Relaxed crystal structures

GeRuO4 (Cmmm), relaxed in r2SCAN:
{"group": "Cmmm", "cell": {"a": 6.344, "b": 6.274, "c": 3.02}, "sites": [["Ru", "2a", 0, 0, 0], ["Ge", "2c", 0.5, 0, 0.5], ["O", "4g", 0.3111, 0, 0], ["O", "4j", 0, 0.2018, 0.5]]}

GaIrO4 (Cmmm), relaxed in r2SCAN:
{"group": "Cmmm", "cell": {"a": 6.315, "b": 6.409, "c": 3.079}, "sites": [["Ir", "2a", 0, 0, 0], ["Ga", "2c", 0.5, 0, 0.5], ["O", "4g", 0.3043, 0, 0], ["O", "4j", 0, 0.1907, 0.5]]}

Sn2IrO6 (Cmmm), relaxed in r2SCAN:
{"group": "Cmmm", "cell": {"a": 6.581, "b": 19.915, "c": 3.191}, "sites": [["Ir", "2a", 0, 0, 0], ["Ir", "2c", 0.5, 0, 0.5], ["Sn", "4i", 0, 0.3345, 0], ["Sn", "4j", 0, 0.1652, 0.5], ["O", "4g", 0.3067, 0, 0], ["O", "8p", 0.1935, 0.165, 0], ["O", "4j", 0, 0.061, 0.5], ["O", "4j", 0, 0.3995, 0.5], ["O", "4j", 0, 0.2685, 0.5]]}

Sn2IrO6 (Pmma), relaxed in r2SCAN:
{"group": "Pmma", "cell": {"a": 6.597, "b": 3.189, "c": 19.841}, "sites": [["Ir", "2e", 0.25, 0, 0.0794], ["Ir", "2f", 0.25, 0.5, 0.9212], ["Sn", "2e", 0.25, 0, 0.7549], ["Sn", "2f", 0.25, 0.5, 0.2451], ["Sn", "2e", 0.25, 0, 0.415], ["Sn", "2f", 0.25, 0.5, 0.585], ["O", "4i", 0.5574, 0, 0.0796], ["O", "4i", 0.4437, 0, 0.2449], ["O", "4i", 0.556, 0, 0.415], ["O", "2f", 0.25, 0.5, 0.019], ["O", "2f", 0.25, 0.5, 0.1408], ["O", "2f", 0.25, 0.5, 0.8205], ["O", "2f", 0.25, 0.5, 0.6888], ["O", "2f", 0.25, 0.5, 0.3489], ["O", "2f", 0.25, 0.5, 0.4812]]}

Ti2IrO6 (Pmma), relaxed in r2SCAN:
{"group": "Pmma", "cell": {"a": 6.437, "b": 3.029, "c": 19.392}, "sites": [["Ir", "2e", 0.25, 0, 0.0827], ["Ir", "2f", 0.25, 0.5, 0.9162], ["Ti", "2e", 0.25, 0, 0.7484], ["Ti", "2f", 0.25, 0.5, 0.2501], ["Ti", "2e", 0.25, 0, 0.4161], ["Ti", "2f", 0.25, 0.5, 0.5821], ["O", "4i", 0.5533, 0, 0.0835], ["O", "4i", 0.4442, 0, 0.2501], ["O", "4i", 0.5549, 0, 0.4167], ["O", "2f", 0.25, 0.5, 0.0176], ["O", "2f", 0.25, 0.5, 0.1491], ["O", "2f", 0.25, 0.5, 0.8141], ["O", "2f", 0.25, 0.5, 0.685], ["O", "2f", 0.25, 0.5, 0.3525], ["O", "2f", 0.25, 0.5, 0.4822]]}

Ti2OsO6 (Pmma), relaxed in r2SCAN:
{"group": "Pmma", "cell": {"a": 6.511, "b": 2.984, "c": 19.57}, "sites": [["Os", "2e", 0.25, 0, 0.0827], ["Os", "2f", 0.25, 0.5, 0.915], ["Ti", "2e", 0.25, 0, 0.7473], ["Ti", "2f", 0.25, 0.5, 0.2508], ["Ti", "2e", 0.25, 0, 0.4164], ["Ti", "2f", 0.25, 0.5, 0.5816], ["O", "4i", 0.5479, 0, 0.0841], ["O", "4i", 0.445, 0, 0.251], ["O", "4i", 0.5549, 0, 0.4169], ["O", "2f", 0.25, 0.5, 0.015], ["O", "2f", 0.25, 0.5, 0.1509], ["O", "2f", 0.25, 0.5, 0.814], ["O", "2f", 0.25, 0.5, 0.6844], ["O", "2f", 0.25, 0.5, 0.3531], ["O", "2f", 0.25, 0.5, 0.4823]]}

Ti2OsO6 (P42/mnm), relaxed in r2SCAN:
{"group": "P4_2/mnm", "cell": {"a": 4.652, "c": 8.8}, "sites": [["Os", "2a", 0, 0, 0], ["Ti", "4e", 0, 0, 0.3267], ["O", "4f", 0.2998, 0.2998, 0], ["O", "8j", 0.2968, 0.2968, 0.3304]]}

Ti2OsO6 (Pbcn), relaxed in r2SCAN:
{"group": "Pbcn", "cell": {"a": 13.622, "b": 5.55, "c": 4.971}, "sites": [["Os", "4c", 0, 0.1383, 0.25], ["Ti", "8d", 0.1689, 0.3448, 0.7282], ["O", "8d", 0.0897, 0.3766, 0.4137], ["O", "8d", 0.0806, 0.1275, 0.908], ["O", "8d", 0.2576, 0.1211, 0.5718]]}

Ti2OsO6 (P-421m), relaxed in r2SCAN:
{"group": "P-42_1m", "cell": {"a": 4.647, "c": 8.81}, "sites": [["Ti", "2c", 0, 0.5, 0.0883], ["Ti", "2c", 0, 0.5, 0.7557], ["Os", "2c", 0, 0.5, 0.4194], ["O", "4e", 0.1949, 0.6949, 0.9179], ["O", "4e", 0.2021, 0.7021, 0.2483], ["O", "4e", 0.2045, 0.7045, 0.5873]]}
